Relaxed surfaces of Mn4Al4Ge (P4/nmm)

Miller indices refer to the conventional cell with roughly a = 3.9 Å, c = 16.8 Å. A slab's termination, or an adsorbate's site, needn't be the most stable one. Unless it was free, the lattice is the bulk crystal's, which may come from another functional.

A (001) slab (8 Al, 2 Ge and 8 Mn atoms), relaxed in r2SCAN:
18
Lattice="3.9351 0 0 0 3.9351 0 0 0 28.5799" pbc="T T F"
Ge 0 1.968 6.99
Al 1.968 0 7.051
Mn 0 0 8.873
Mn 1.968 1.968 8.873
Al 1.968 0 10.683
Al 0 1.968 10.694
Mn 0 0 12.491
Mn 1.968 1.968 12.491
Al 1.968 0 14.294
Al 0 1.968 14.286
Mn 0 0 16.088
Mn 1.968 1.968 16.088
Al 1.968 0 17.886
Al 0 1.968 17.897
Mn 0 0 19.706
Mn 1.968 1.968 19.706
Al 0 1.968 21.529
Ge 1.968 0 21.59
